Relaxed point defects in LaGeSe3 (P21/c)

Each is one defect in a periodic cell, named by the atoms that it adds and removes. Nearby atoms may have rearranged, and its site needn't be the most stable one. Unless it was free, the lattice is the bulk crystal's, which may come from another functional.

One interstitial Se atom (Ge12La12Se37, charge -2), loosely relaxed in r2SCAN+rVV10:
61
Lattice="-6.9491 7.9566 -0.001 -7.343 0 -9.607 -6.5551 -7.9566 9.6051" pbc="T T T"
Se -9.78 2.525 -9.077
La -7.715 0.956 -7.258
La -10.42 5.063 -7.197
Se -12.895 6.652 -7.07
Se -12.978 3.405 -7.031
Ge -11.215 0.797 -5.372
Se -9.606 2.542 -5.386
Se -8.281 -1.503 -5.333
Se -6.007 1.468 -4.444
Ge -9.964 7.205 -4.192
Se -11.749 -2.612 -4.123
Se -13.068 1.544 -4.137
Se -11.535 5.43 -4.099
Ge -10.15 -0.87 -4.047
Se -14.907 4.251 -2.803
Se -7.934 4.129 -2.703
La -6.749 -0.908 -2.488
La -10.755 -4.929 -2.369
La -13.675 -0.973 -2.35
La -10.719 3.021 -2.345
Se -2.564 0.306 -2.15
Se -16.443 0.234 -2.054
Se -9.574 0.196 -2.035
Ge -14.402 -4.838 -0.67
Se -5.916 1.461 -0.699
Ge -14.383 3.324 -0.732
Se -12.83 -6.621 -0.592
Se -11.373 -2.397 -0.579
Se -12.885 1.499 -0.601
Se -11.441 5.611 -0.599
Ge -7.396 3.334 -0.545
Se -8.222 6.508 0.449
Se -9.353 -5.18 0.463
Ge -13.189 -3.263 0.635
Se -14.731 -1.506 0.633
Se -7.946 -1.356 0.607
Se -9.35 2.522 0.566
Ge -6.331 -3.065 0.651
Ge -6.318 5.029 0.88
Se -16.911 0.082 1.861
Se -11.236 -0.118 2.095
Se -4.359 -0.18 2.16
La -9.994 -2.887 2.419
La -14.089 1.02 2.402
La -7.169 0.993 2.417
La -10.05 5.003 2.365
Se -12.707 -4.283 2.678
Se -5.871 -4.106 2.686
Ge -10.563 -7.059 3.98
Ge -10.761 0.886 4.153
Se -9.173 2.637 4.189
Se -9.095 -5.234 4.25
Se -14.589 -1.539 4.311
Se -7.755 -1.489 4.28
Se -11.216 -2.479 5.388
Se -12.627 1.582 5.386
Ge -9.627 -0.733 5.489
Se -7.608 -3.767 6.938
La -10.452 -4.913 7.172
La -13.345 -1.022 7.188
Se -11.123 -2.443 8.906

One interstitial Se atom (Ge12La12Se37, charge -4), loosely relaxed in r2SCAN+rVV10:
61
Lattice="-6.9491 7.9566 -0.001 -7.343 0 -9.607 -6.5551 -7.9566 9.6051" pbc="T T T"
Se -9.645 2.459 -8.99
La -10.304 5.063 -7.242
La -7.437 0.995 -7.056
Se -12.782 6.626 -7.087
Se -12.924 3.409 -7.031
Ge -11.197 0.798 -5.386
Se -9.601 2.545 -5.351
Se -8.257 -1.514 -5.306
Ge -10.233 7.429 -4.461
Se -11.716 -2.619 -4.153
Ge -10.127 -0.858 -4.051
Se -13.063 1.495 -4.136
Se -6.148 1.492 -4.054
Se -11.576 5.441 -4.085
Se -14.885 4.249 -2.802
Se -8.033 4.176 -2.639
La -10.729 -4.949 -2.379
La -6.699 -0.848 -2.441
La -10.783 3.046 -2.373
La -13.663 -1.053 -2.345
Se -2.657 0.296 -2.292
Se -16.401 0.204 -2.052
Se -9.603 0.218 -2.033
Ge -14.328 -4.954 -0.68
Se -11.265 -2.431 -0.661
Ge -14.39 3.318 -0.734
Se -12.759 -6.737 -0.63
Se -12.914 1.471 -0.612
Se -11.404 5.613 -0.558
Se -5.942 1.479 -0.54
Ge -7.431 3.347 -0.512
Se -9.363 -5.136 0.469
Se -8.181 6.596 0.539
Ge -13.038 -3.378 0.551
Se -14.564 -1.633 0.61
Se -7.921 -1.361 0.637
Se -9.384 2.533 0.591
Ge -6.313 -3.083 0.652
Ge -6.301 5.031 0.865
Se -16.707 -0.063 1.506
Se -11.235 -0.137 2.099
Se -4.382 -0.197 2.169
La -14.154 0.951 2.372
La -7.148 1.021 2.424
La -10.035 5.03 2.369
La -9.922 -2.891 2.469
Se -12.614 -4.215 2.692
Se -5.866 -4.146 2.676
Ge -10.954 -6.965 3.424
Se -9.214 -5.325 4.139
Ge -10.756 0.879 4.143
Se -9.168 2.638 4.191
Se -14.705 -1.469 4.3
Se -7.729 -1.493 4.309
Se -11.231 -2.457 5.377
Se -12.621 1.591 5.365
Ge -9.621 -0.732 5.494
Se -7.606 -3.859 6.945
La -10.549 -5.006 7.084
La -13.442 -1.02 7.142
Se -11.175 -2.503 8.817

One interstitial Se atom (Ge12La12Se37, charge +1, atomic moments summing to 0.6 μB), loosely relaxed in r2SCAN+rVV10:
61
Lattice="-6.9491 7.9566 -0.001 -7.343 0 -9.607 -6.5551 -7.9566 9.6051" pbc="T T T"
Se -9.738 2.427 -9.072
La -7.663 1.007 -7.189
La -10.371 4.863 -7.183
Se -13.194 3.793 -6.847
Se -8.167 -1.487 -5.354
Ge -11.169 0.841 -5.437
Se -9.563 2.58 -5.367
Se -11.671 -2.488 -4.265
Se -13.047 1.544 -4.215
Ge -10.04 -0.779 -4.125
Se -6.103 1.584 -4.134
Se -11.636 5.362 -4.097
Ge -10.028 7.084 -4.062
Se -14.968 4.21 -2.815
Se -8.008 4.146 -2.69
La -10.927 -4.906 -2.603
La -13.741 -1.004 -2.427
La -6.767 -0.968 -2.39
La -10.787 2.974 -2.318
Se -16.485 0.249 -2.178
Se -9.573 0.17 -2.046
Se -2.543 0.174 -2.046
Ge -14.432 3.283 -0.761
Se -12.806 -6.63 -0.651
Ge -14.379 -4.876 -0.694
Se -11.451 -2.393 -0.632
Se -13.029 1.423 -0.585
Se -5.902 1.411 -0.582
Ge -7.492 3.155 -0.642
Se -11.453 5.527 -0.522
Se -9.681 -4.97 0.273
Ge -13.208 -3.298 0.638
Se -14.811 -1.567 0.649
Se -9.376 2.443 0.572
Se -7.943 6.503 0.639
Ge -6.388 -3.136 0.7
Se -7.968 -1.397 0.663
Ge -6.351 4.762 0.691
Se -16.577 0.713 0.942
Se -11.228 -0.178 1.992
Se -4.273 -0.132 2.092
Se -18.532 -0.457 2.417
La -7.07 1.009 2.431
La -10.054 4.985 2.373
La -10.019 -2.876 2.544
La -13.976 0.88 2.509
Se -12.722 -4.271 2.704
Se -5.905 -4.198 2.715
Se -9.217 -5.447 4.112
Ge -10.757 0.802 4.063
Se -9.205 2.582 4.145
Ge -10.804 -7.169 4.301
Se -14.744 -1.615 4.269
Se -7.72 -1.534 4.26
Se -12.66 1.445 5.313
Ge -9.627 -0.788 5.421
Se -11.201 -2.559 5.454
Se -7.524 -3.871 6.86
La -13.294 -1.046 7.215
La -10.356 -4.976 7.251
Se -11.023 -2.464 9.079

One interstitial Se atom (Ge12La12Se37, charge +3, atomic moments summing to 0.7 μB), relaxed in r2SCAN+rVV10:
61
Lattice="-6.9491 7.9566 -0.001 -7.343 0 -9.607 -6.5551 -7.9566 9.6051" pbc="T T T"
Se -9.824 2.476 -9.072
La -7.689 0.997 -7.187
La -10.312 4.855 -7.068
Se -13.17 3.82 -6.889
Ge -11.187 0.8 -5.461
Se -8.163 -1.54 -5.363
Se -9.554 2.524 -5.343
Se -11.657 -2.532 -4.258
Se -13.051 1.542 -4.244
Se -6.115 1.547 -4.244
Se -11.644 5.368 -4.163
Ge -10.029 -0.803 -4.148
Ge -10.073 7.113 -4.096
Se -14.988 4.139 -2.722
Se -7.97 4.163 -2.745
La -10.894 -4.853 -2.522
La -13.516 -0.995 -2.42
La -6.789 -0.998 -2.398
La -10.764 2.981 -2.356
Se -16.261 0.411 -2.314
Se -9.598 0.14 -2.059
Se -2.662 0.176 -2.042
Se -12.899 -6.503 -0.686
Ge -14.513 -4.733 -0.68
Ge -14.441 3.128 -0.703
Ge -7.432 3.185 -0.702
Se -12.844 1.417 -0.588
Se -5.89 1.42 -0.631
Se -11.522 5.47 -0.556
Se -11.397 -2.47 -0.527
Se -17.352 -0.001 -0.007
Se -9.376 -5.587 0.614
Se -7.986 -1.42 0.632
Se -9.299 2.489 0.556
Se -7.978 6.546 0.591
Ge -13.267 -3.217 0.684
Ge -6.439 -3.18 0.706
Se -14.879 -1.44 0.7
Ge -6.378 4.836 0.702
Se -11.214 -0.167 2.052
Se -4.279 -0.142 2.059
Se -18.447 -0.407 2.308
La -10.044 -2.951 2.434
La -7.086 1.001 2.4
La -10.052 4.977 2.356
La -13.952 0.986 2.476
Se -12.826 -4.217 2.738
Se -5.899 -4.155 2.749
Ge -10.749 0.857 4.103
Ge -10.76 -7.11 4.222
Se -9.168 -5.4 4.175
Se -7.76 -1.548 4.242
Se -9.172 2.595 4.165
Se -14.727 -1.52 4.287
Se -12.645 1.535 5.332
Se -11.259 -2.549 5.432
Ge -9.666 -0.84 5.381
Se -7.614 -3.727 6.877
La -13.421 -0.974 7.139
La -10.394 -5.001 7.173
Se -11.056 -2.364 8.981

One interstitial Se atom (Ge12La12Se37, charge -1, atomic moments summing to 0.6 μB), relaxed in r2SCAN+rVV10:
61
Lattice="-6.9491 7.9566 -0.001 -7.343 0 -9.607 -6.5551 -7.9566 9.6051" pbc="T T T"
Se -9.784 2.513 -9.07
La -7.672 0.993 -7.239
La -10.404 5.052 -7.196
Se -13.109 3.532 -6.953
Se -12.782 6.709 -6.988
Se -8.264 -1.499 -5.352
Ge -11.201 0.828 -5.409
Se -9.591 2.566 -5.405
Se -6.013 1.51 -4.389
Se -13.055 1.561 -4.174
Ge -9.98 7.183 -4.161
Se -11.712 -2.592 -4.149
Ge -10.134 -0.834 -4.083
Se -11.527 5.402 -4.072
Se -14.911 4.24 -2.813
Se -7.926 4.138 -2.727
La -6.73 -0.932 -2.464
La -10.759 -4.941 -2.39
La -13.67 -0.967 -2.378
La -10.698 3.005 -2.335
Se -16.443 0.234 -2.073
Se -9.547 0.176 -2.056
Se -2.554 0.28 -2.125
Ge -14.352 3.295 -0.761
Ge -14.411 -4.811 -0.657
Se -5.901 1.441 -0.678
Se -12.841 -6.589 -0.599
Se -11.382 -2.427 -0.57
Se -12.856 1.475 -0.618
Ge -7.404 3.284 -0.597
Se -11.404 5.594 -0.563
Se -9.293 -5.268 0.477
Se -9.336 2.495 0.549
Se -8.132 6.486 0.501
Ge -6.321 -3.096 0.647
Se -14.784 -1.473 0.622
Se -7.94 -1.387 0.599
Ge -13.226 -3.221 0.651
Ge -6.31 4.945 0.798
Se -17.249 0.213 1.829
Se -4.331 -0.166 2.134
Se -11.275 -0.129 2.092
La -10.011 -2.903 2.406
La -14.132 1.02 2.385
La -7.157 0.97 2.399
La -10.048 4.985 2.371
Se -12.745 -4.232 2.7
Se -5.872 -4.14 2.685
Ge -10.577 -7.031 4.072
Ge -10.773 0.87 4.144
Se -9.177 2.611 4.173
Se -9.076 -5.235 4.258
Se -14.637 -1.523 4.269
Se -7.757 -1.5 4.266
Se -11.216 -2.495 5.403
Se -12.641 1.569 5.377
Ge -9.63 -0.745 5.475
Se -7.592 -3.759 6.935
La -10.421 -4.91 7.2
La -13.322 -1.01 7.187
Se -11.07 -2.415 8.956

One interstitial Se atom (Ge12La12Se37, charge -3, atomic moments summing to 0.7 μB), loosely relaxed in r2SCAN+rVV10:
61
Lattice="-6.9491 7.9566 -0.001 -7.343 0 -9.607 -6.5551 -7.9566 9.6051" pbc="T T T"
Se -9.706 2.468 -9.031
La -10.364 5.048 -7.231
La -7.554 0.983 -7.147
Se -12.798 6.684 -7.081
Se -12.991 3.441 -7.014
Ge -11.209 0.794 -5.386
Se -9.61 2.541 -5.37
Se -8.257 -1.504 -5.323
Ge -10.12 7.334 -4.389
Se -6.08 1.494 -4.197
Se -11.724 -2.61 -4.148
Ge -10.129 -0.859 -4.055
Se -13.065 1.519 -4.142
Se -11.556 5.428 -4.101
Se -14.895 4.238 -2.798
Se -7.996 4.153 -2.678
La -6.721 -0.888 -2.47
La -10.747 -4.936 -2.379
La -13.671 -1.02 -2.351
La -10.756 3.035 -2.361
Se -2.626 0.286 -2.261
Se -16.42 0.216 -2.048
Se -9.585 0.208 -2.038
Ge -14.368 -4.914 -0.682
Ge -14.393 3.306 -0.727
Se -12.794 -6.695 -0.624
Se -11.325 -2.412 -0.64
Se -12.907 1.472 -0.602
Se -5.93 1.471 -0.624
Se -11.42 5.607 -0.581
Ge -7.413 3.344 -0.538
Se -9.382 -5.133 0.461
Se -8.191 6.554 0.506
Ge -13.091 -3.354 0.588
Ge -6.321 -3.083 0.647
Se -14.62 -1.587 0.639
Se -7.926 -1.361 0.619
Se -9.365 2.535 0.575
Ge -6.308 5.031 0.858
Se -16.713 -0.035 1.596
Se -11.213 -0.135 2.097
Se -4.383 -0.19 2.159
La -14.096 0.97 2.406
La -7.164 1.008 2.411
La -10.05 5.019 2.371
La -9.923 -2.896 2.461
Se -12.615 -4.285 2.679
Se -5.873 -4.127 2.683
Ge -10.841 -7.03 3.624
Ge -10.751 0.881 4.148
Se -9.174 -5.316 4.177
Se -9.168 2.638 4.187
Se -14.649 -1.517 4.296
Se -7.73 -1.484 4.3
Se -11.221 -2.465 5.378
Se -12.627 1.579 5.365
Ge -9.619 -0.731 5.495
Se -7.605 -3.826 6.934
La -10.494 -4.973 7.103
La -13.405 -1.031 7.15
Se -11.142 -2.482 8.858

La in place of one Ge atom (Ge11La13Se36, charge +1), loosely relaxed in r2SCAN+rVV10:
60
Lattice="-6.9491 7.9566 -0.001 -7.343 0 -9.607 -6.5551 -7.9566 9.6051" pbc="T T T"
La -7.428 0.914 -7.069
La -10.621 5.037 -7.146
Se -13.336 3.826 -6.855
Ge -11.199 0.831 -5.462
Se -9.612 2.579 -5.38
Se -8.262 -1.565 -5.33
Se -13.075 1.565 -4.259
Se -11.734 -2.586 -4.222
Se -6.163 1.457 -4.157
Ge -10.158 -0.842 -4.13
Se -11.694 5.446 -4.135
Ge -10.269 7.324 -4.07
Se -14.963 4.133 -2.85
Se -7.995 4.203 -2.715
La -10.778 -5.014 -2.514
La -6.885 -1.007 -2.416
La -10.783 2.995 -2.418
La -13.809 -0.972 -2.308
Se -16.674 0.083 -2.14
Se -9.713 0.09 -2.036
Se -2.596 0.289 -2.025
Se -12.816 -6.546 -0.756
Ge -13.945 -4.485 -0.789
Ge -14.414 3.177 -0.796
Se -12.813 1.458 -0.651
Ge -7.544 3.173 -0.665
Se -12.104 -2.925 -0.581
Se -5.937 1.439 -0.625
Se -11.394 5.578 -0.578
Se -9.35 -5.401 0.452
Ge -6.37 -3.118 0.513
Se -9.424 2.454 0.535
Se -7.983 -1.379 0.565
Se -15.096 -1.198 0.635
Se -7.957 6.586 0.627
Ge -6.439 4.792 0.664
Se -15.353 -4.824 1.082
Se -11.29 -0.35 1.957
Se -4.247 -0.058 2.018
Se -18.211 -0.243 2.077
La -14.173 1.073 2.241
La -13.255 -2.634 2.307
La -7.074 1.023 2.384
La -10.099 5.029 2.355
Se -11.826 -4.975 2.455
Se -6.061 -4.059 2.642
La -9.388 -3.177 2.58
Ge -10.843 -6.952 4.027
Ge -10.839 0.794 3.991
Se -9.259 2.536 4.054
Se -7.682 -1.397 4.337
Se -8.954 -5.539 4.38
Se -14.847 -1.38 4.368
Se -11.301 -2.594 5.209
Se -12.664 1.526 5.251
Ge -9.72 -0.789 5.355
Se -7.785 -3.722 6.981
La -10.575 -4.957 7.118
La -13.334 -0.942 7.177
Se -11.069 -2.542 9.058

La in place of one Ge atom (Ge11La13Se36, charge +3), loosely relaxed in r2SCAN+rVV10:
60
Lattice="-6.9491 7.9566 -0.001 -7.343 0 -9.607 -6.5551 -7.9566 9.6051" pbc="T T T"
La -10.679 4.992 -7.153
La -7.381 0.879 -7.099
Se -13.395 3.84 -6.823
Ge -11.198 0.86 -5.482
Se -9.574 2.572 -5.4
Se -8.271 -1.571 -5.348
Se -11.76 -2.579 -4.238
Se -6.137 1.512 -4.246
Se -13.048 1.595 -4.238
Ge -10.169 -0.857 -4.146
Se -11.707 5.394 -4.131
Ge -10.199 7.18 -3.987
Se -14.956 4.116 -2.865
Se -7.956 4.179 -2.736
La -10.783 -4.986 -2.522
La -6.901 -1.003 -2.449
La -10.768 2.986 -2.395
La -13.816 -0.942 -2.337
Se -16.716 0.078 -2.113
Se -9.731 0.076 -2.054
Se -2.58 0.253 -1.995
Ge -13.941 -4.449 -0.792
Ge -14.436 3.2 -0.786
Se -12.801 -6.52 -0.742
Se -5.921 1.421 -0.672
Ge -7.541 3.148 -0.677
Se -12.099 -2.878 -0.621
Se -12.85 1.462 -0.622
Se -11.419 5.588 -0.572
Se -9.371 -5.442 0.483
Ge -6.404 -3.079 0.522
Se -8.039 -1.365 0.533
Se -9.431 2.44 0.519
Se -15.135 -1.185 0.599
Se -7.953 6.573 0.604
Ge -6.444 4.772 0.667
Se -15.313 -4.808 1.107
Se -11.305 -0.304 1.99
Se -4.277 -0.042 2.013
Se -18.111 -0.196 2.069
La -13.25 -2.641 2.233
La -14.183 1.092 2.279
La -10.124 5.035 2.348
Se -11.737 -4.95 2.388
La -7.112 1.038 2.372
La -9.333 -3.166 2.635
Se -6.128 -4.016 2.662
Ge -10.881 0.844 4.02
Ge -10.766 -7.12 4.138
Se -9.278 2.554 4.065
Se -7.685 -1.328 4.347
Se -8.97 -5.585 4.423
Se -14.821 -1.428 4.364
Se -11.277 -2.617 5.177
Se -12.703 1.566 5.283
Ge -9.733 -0.769 5.371
Se -7.775 -3.711 6.971
La -10.557 -4.952 7.109
La -13.297 -0.959 7.193
Se -11.058 -2.561 9.079

La in place of one Ge atom (Ge11La13Se36, charge -1), loosely relaxed in r2SCAN+rVV10:
60
Lattice="-6.9491 7.9566 -0.001 -7.343 0 -9.607 -6.5551 -7.9566 9.6051" pbc="T T T"
Se -9.88 2.496 -9.089
La -7.601 1.043 -7.442
La -10.556 4.926 -7.322
Se -13.325 3.824 -6.891
Ge -11.14 0.896 -5.486
Se -9.502 2.622 -5.491
Se -8.179 -1.441 -5.418
Se -11.653 -2.488 -4.244
Ge -10.046 -0.755 -4.169
Se -13.001 1.613 -4.246
Se -11.662 5.333 -4.176
Ge -10.159 7.155 -4.192
Se -5.958 1.461 -3.935
Se -15.046 4.161 -2.785
Se -7.986 4.198 -2.745
La -10.975 -4.886 -2.39
La -6.781 -1.023 -2.409
La -10.743 3.006 -2.407
La -13.72 -1.018 -2.279
Se -2.579 0.091 -2.118
Se -16.605 0.225 -2.138
Se -9.554 0.197 -2.097
Ge -14.478 3.189 -0.751
Se -12.988 -6.47 -0.708
Se -11.631 -2.56 -0.651
Ge -7.523 3.164 -0.705
Se -5.972 1.401 -0.569
Se -12.848 1.485 -0.628
Se -11.434 5.545 -0.553
Ge -14.264 -4.35 -0.272
Se -9.375 -5.459 0.54
Se -9.408 2.498 0.541
Ge -6.412 -3.128 0.569
Se -8.005 -1.39 0.617
Se -15.214 -1.236 0.571
Ge -6.432 4.783 0.631
Se -8.025 6.511 0.561
La -13.051 -2.512 1.899
Se -11.185 -0.192 1.991
Se -18.389 -0.338 2.139
Se -4.348 -0.146 2.092
La -14.164 1.062 2.299
La -7.125 1.036 2.408
La -10.071 5.027 2.389
Se -12.012 -4.96 2.615
La -9.462 -3.191 2.641
Se -6.07 -4.078 2.689
Ge -10.895 -7.099 4.078
Ge -10.8 0.839 4.081
Se -9.24 2.6 4.114
Se -14.716 -1.517 4.232
Se -9.008 -5.625 4.344
Se -7.664 -1.388 4.353
Se -11.176 -2.616 5.312
Se -12.684 1.547 5.271
Ge -9.678 -0.771 5.422
Se -7.566 -3.735 7.088
La -13.284 -0.922 7.179
La -10.257 -5.019 7.347
Se -11.124 -2.428 9.008

La in place of one Ge atom (Ge11La13Se36, charge -3), loosely relaxed in r2SCAN+rVV10:
60
Lattice="-6.9491 7.9566 -0.001 -7.343 0 -9.607 -6.5551 -7.9566 9.6051" pbc="T T T"
Se -9.929 2.485 -9.119
La -7.648 1.055 -7.491
La -10.493 4.952 -7.375
Se -13.243 3.814 -6.902
Ge -11.121 0.917 -5.464
Se -9.485 2.643 -5.507
Se -8.168 -1.429 -5.395
Se -11.672 -2.444 -4.273
Se -12.969 1.66 -4.216
Ge -10.182 7.155 -4.239
Ge -10.04 -0.75 -4.149
Se -11.668 5.309 -4.145
Se -5.964 1.397 -3.91
Se -14.985 4.113 -2.672
Se -7.983 4.162 -2.718
La -10.97 -4.964 -2.477
La -6.761 -1.073 -2.365
La -10.745 2.998 -2.379
La -13.848 -0.976 -2.304
Se -16.705 0.237 -2.234
Se -2.586 0.062 -2.143
Se -9.54 0.171 -2.066
Se -11.861 -2.718 -0.857
Se -13.01 -6.473 -0.69
Ge -7.524 3.144 -0.67
Se -12.763 1.442 -0.569
Se -5.984 1.375 -0.552
Ge -14.429 3.129 -0.633
Se -11.391 5.518 -0.517
Ge -14.277 -4.352 -0.366
Ge -6.366 -3.145 0.628
Se -7.945 -1.415 0.623
Se -15.199 -1.113 0.605
Se -9.415 2.486 0.587
Ge -6.404 4.771 0.638
Se -8.021 6.481 0.577
Se -9.296 -5.491 0.663
La -13.044 -2.577 1.826
Se -10.962 -0.738 1.868
Se -4.35 -0.132 2.128
Se -18.488 -0.408 2.155
La -7.163 1.063 2.437
La -13.843 1.048 2.473
La -10.05 5.032 2.459
Se -12.004 -5.015 2.649
Se -6.088 -3.972 2.806
La -9.372 -3.172 2.761
Ge -10.997 1.246 3.625
Ge -10.929 -7.069 4.021
Se -14.723 -1.579 4.229
Se -9.103 2.74 4.2
Se -8.988 -5.696 4.377
Se -7.732 -1.202 4.377
Ge -9.905 -0.42 5.156
Se -11.173 -2.504 5.286
Se -12.734 1.51 5.456
Se -7.715 -3.68 7.06
La -13.244 -0.923 7.147
La -10.306 -5.044 7.315
Se -11.123 -2.445 8.981

La in place of one Ge atom (Ge11La13Se36, charge +2, atomic moments summing to 0.7 μB), loosely relaxed in r2SCAN+rVV10:
60
Lattice="-6.9491 7.9566 -0.001 -7.343 0 -9.607 -6.5551 -7.9566 9.6051" pbc="T T T"
La -7.425 0.893 -7.103
La -10.65 5.023 -7.145
Se -13.351 3.833 -6.836
Ge -11.196 0.845 -5.47
Se -9.593 2.58 -5.399
Se -8.26 -1.551 -5.334
Se -6.143 1.534 -4.257
Se -13.061 1.589 -4.25
Se -11.743 -2.578 -4.248
Ge -10.168 -0.836 -4.141
Se -11.709 5.396 -4.116
Ge -10.206 7.189 -3.972
Se -14.99 4.151 -2.84
Se -7.978 4.198 -2.718
La -10.797 -5.005 -2.541
La -6.911 -0.98 -2.438
La -10.772 2.973 -2.395
La -13.806 -0.942 -2.338
Se -16.707 0.07 -2.137
Se -9.742 0.068 -2.03
Se -2.566 0.258 -1.987
Ge -13.957 -4.45 -0.805
Ge -14.449 3.222 -0.778
Se -12.814 -6.511 -0.723
Se -5.93 1.43 -0.658
Ge -7.541 3.16 -0.671
Se -12.113 -2.889 -0.613
Se -12.866 1.485 -0.633
Se -11.417 5.58 -0.574
Se -9.388 -5.45 0.469
Ge -6.392 -3.082 0.529
Se -9.425 2.448 0.53
Se -8.01 -1.355 0.561
Se -15.103 -1.183 0.619
Se -7.942 6.572 0.617
Ge -6.434 4.773 0.668
Se -15.35 -4.808 1.079
Se -11.314 -0.342 1.959
Se -4.253 -0.052 2.014
Se -18.144 -0.181 2.083
La -13.284 -2.625 2.25
Se -11.754 -4.934 2.347
La -14.162 1.083 2.279
La -10.108 5.032 2.35
La -7.078 1.035 2.376
La -9.339 -3.156 2.62
Se -6.096 -4.041 2.654
Ge -10.854 0.795 3.994
Se -9.273 2.534 4.051
Ge -10.769 -7.125 4.151
Se -7.671 -1.352 4.344
Se -8.989 -5.578 4.392
Se -14.824 -1.421 4.386
Se -11.283 -2.631 5.187
Ge -9.729 -0.792 5.349
Se -12.681 1.522 5.26
Se -7.784 -3.708 6.956
La -10.549 -4.962 7.119
La -13.284 -0.952 7.206
Se -11.053 -2.558 9.074

La in place of one Ge atom (Ge11La13Se36, charge -2, atomic moments summing to 0.6 μB), loosely relaxed in r2SCAN+rVV10:
60
Lattice="-6.9491 7.9566 -0.001 -7.343 0 -9.607 -6.5551 -7.9566 9.6051" pbc="T T T"
Se -9.911 2.506 -9.105
La -7.659 1.039 -7.494
La -10.525 4.953 -7.343
Se -13.28 3.82 -6.9
Ge -11.124 0.915 -5.468
Se -9.484 2.637 -5.503
Se -8.172 -1.432 -5.402
Se -11.663 -2.462 -4.256
Ge -10.043 -0.75 -4.153
Se -12.983 1.644 -4.23
Se -11.664 5.323 -4.158
Ge -10.186 7.178 -4.228
Se -5.945 1.424 -3.896
Se -15.019 4.131 -2.727
Se -7.978 4.169 -2.735
La -10.97 -4.926 -2.43
La -6.771 -1.053 -2.387
La -10.737 3.006 -2.393
La -13.787 -0.997 -2.289
Se -16.661 0.232 -2.182
Se -2.579 0.084 -2.138
Se -9.546 0.182 -2.074
Se -13.004 -6.468 -0.706
Se -11.757 -2.652 -0.746
Ge -7.518 3.142 -0.691
Ge -14.457 3.154 -0.688
Se -5.976 1.376 -0.558
Se -12.799 1.468 -0.594
Se -11.411 5.536 -0.535
Ge -14.27 -4.346 -0.321
Se -9.321 -5.489 0.623
Ge -6.383 -3.142 0.599
Se -7.973 -1.41 0.625
Se -15.203 -1.162 0.599
Se -9.407 2.496 0.569
Ge -6.406 4.766 0.624
Se -8.021 6.48 0.557
La -13.055 -2.558 1.878
Se -11.046 -0.511 1.884
Se -18.478 -0.388 2.147
Se -4.333 -0.13 2.114
La -13.969 1.054 2.4
La -7.139 1.053 2.426
La -10.047 5.037 2.43
Se -12.023 -5.011 2.638
La -9.419 -3.178 2.7
Se -6.056 -4.026 2.75
Ge -10.931 1.039 3.838
Ge -10.938 -7.061 4.022
Se -14.717 -1.537 4.238
Se -9.168 2.676 4.155
Se -9.001 -5.662 4.348
Se -7.705 -1.289 4.365
Se -11.171 -2.553 5.282
Ge -9.8 -0.57 5.281
Se -12.729 1.531 5.407
Se -7.637 -3.702 7.071
La -13.274 -0.932 7.163
La -10.276 -5.027 7.328
Se -11.119 -2.431 8.984

La in place of one Se atom (Ge12La13Se35, charge +1), loosely relaxed in r2SCAN+rVV10:
60
Lattice="-6.9491 7.9566 -0.001 -7.343 0 -9.607 -6.5551 -7.9566 9.6051" pbc="T T T"
Se -9.795 2.38 -8.931
La -10.403 4.95 -7.22
La -7.513 1.151 -7.014
Se -13.301 3.815 -6.7
Ge -11.292 1.132 -5.971
Se -8.161 -1.29 -5.21
Se -9.639 2.794 -5.205
Ge -10.308 -0.532 -4.389
Se -13.189 1.226 -4.293
Se -11.624 -2.555 -4.191
Ge -9.975 7.293 -4.162
Se -6.1 1.653 -4.139
Se -11.684 5.749 -3.465
Se -14.905 4.123 -2.791
La -11.38 2.81 -2.658
Se -8.108 4.466 -2.572
La -10.722 -5.018 -2.417
La -13.785 -1.117 -2.415
La -7.29 -0.839 -2.372
Se -9.973 0.261 -2.155
Se -2.191 0.411 -2.223
Se -16.693 0.007 -2.139
La -10.255 6.027 -0.773
Se -13.079 1.311 -0.689
Ge -14.475 -4.844 -0.612
Se -11.525 -2.514 -0.623
Se -6.149 1.472 -0.572
Ge -14.472 3.271 -0.603
Ge -7.71 3.29 -0.59
Se -12.825 -6.513 -0.546
Se -9.891 3.031 0.313
Ge -6.009 -3.082 0.419
Se -9.466 -5.546 0.483
Se -14.979 -1.454 0.593
Se -7.935 -1.515 0.582
Ge -13.371 -3.18 0.667
Ge -6.403 4.724 0.812
Se -7.851 6.602 0.893
Se -4.387 -1.006 1.735
Se -11.301 -0.253 1.957
Se -18.35 -0.245 2.236
La -10.001 -3.047 2.275
La -14.059 1.014 2.307
Se -5.76 -4.262 2.497
La -6.809 0.7 2.471
Se -12.849 -4.073 2.753
La -9.717 4.763 2.907
Ge -10.795 0.632 4.04
Se -9.163 -5.388 4.123
Ge -10.823 -7.04 4.177
Se -7.777 -1.784 4.226
Se -14.797 -1.556 4.187
Se -9.029 2.194 4.15
Se -12.583 1.51 5.301
Se -11.273 -2.74 5.427
Ge -9.676 -0.995 5.373
Se -7.64 -3.923 6.912
La -12.912 -0.916 7.194
La -10.43 -4.963 7.296
Se -11.076 -2.545 9.169
